Relaxed crystal structures

Zr2Te (P4/nmm), relaxed in r2SCAN+D4:
{"group": "P4/nmm", "origin": 2, "cell": {"a": 3.853, "c": 10.05}, "sites": [["Zr", "2c", 0.25, 0.25, 0.061], ["Zr", "2c", 0.25, 0.25, 0.7495], ["Te", "2c", 0.25, 0.25, 0.3671]]}

Zr5Te2 (I4/mmm), relaxed in r2SCAN+D4:
{"group": "I4/mmm", "cell": {"a": 3.795, "c": 24.421}, "sites": [["Zr", "2a", 0, 0, 0], ["Zr", "4e", 0, 0, 0.4375], ["Zr", "4e", 0, 0, 0.1381], ["Te", "4e", 0, 0, 0.311]]}

Zr3Te4 (P-3m1), relaxed in r2SCAN+D4:
{"group": "P-3m1", "cell": {"a": 3.861, "c": 14.526}, "sites": [["Zr", "1a", 0, 0, 0], ["Zr", "2c", 0, 0, 0.2666], ["Te", "2d", "1/3", "2/3", 0.1316], ["Te", "2d", "1/3", "2/3", 0.6097]]}

Ti5Te2 (I4/mmm), relaxed in r2SCAN+D4:
{"group": "I4/mmm", "cell": {"a": 3.509, "c": 23.656}, "sites": [["Ti", "2a", 0, 0, 0], ["Ti", "4e", 0, 0, 0.4421], ["Ti", "4e", 0, 0, 0.1266], ["Te", "4e", 0, 0, 0.319]]}

ZrTe3 (Pmmn), relaxed in r2SCAN+D4:
{"group": "Pmmn", "origin": 2, "cell": {"a": 5.917, "b": 3.96, "c": 10.34}, "sites": [["Zr", "2a", 0.25, 0.25, 0.663], ["Te", "2b", 0.25, 0.75, 0.448], ["Te", "4f", 0.5126, 0.25, 0.1732]]}

Zr2TiTe2 (I4/mmm), relaxed in r2SCAN+D4:
{"group": "I4/mmm", "cell": {"a": 3.728, "c": 18.037}, "sites": [["Ti", "2a", 0, 0, 0], ["Zr", "4e", 0, 0, 0.4098], ["Te", "4e", 0, 0, 0.1623]]}

Ti2Te3 (R3m), relaxed in r2SCAN+D4:
{"group": "R3m", "cell": {"a": 3.863, "c": 30.694}, "sites": [["Te", "3a", 0, 0, 0.1118], ["Te", "3a", 0, 0, 0.8897], ["Te", "3a", 0, 0, 0.6675], ["Ti", "3a", 0, 0, 0.3927], ["Ti", "3a", 0, 0, 0.2756]]}

Zr5Te2 (I4/mmm), relaxed in rev-vdW-DF2:
{"group": "I4/mmm", "cell": {"a": 3.778, "c": 23.861}, "sites": [["Zr", "2a", 0, 0, 0], ["Zr", "4e", 0, 0, 0.4367], ["Zr", "4e", 0, 0, 0.1398], ["Te", "4e", 0, 0, 0.3071]]}
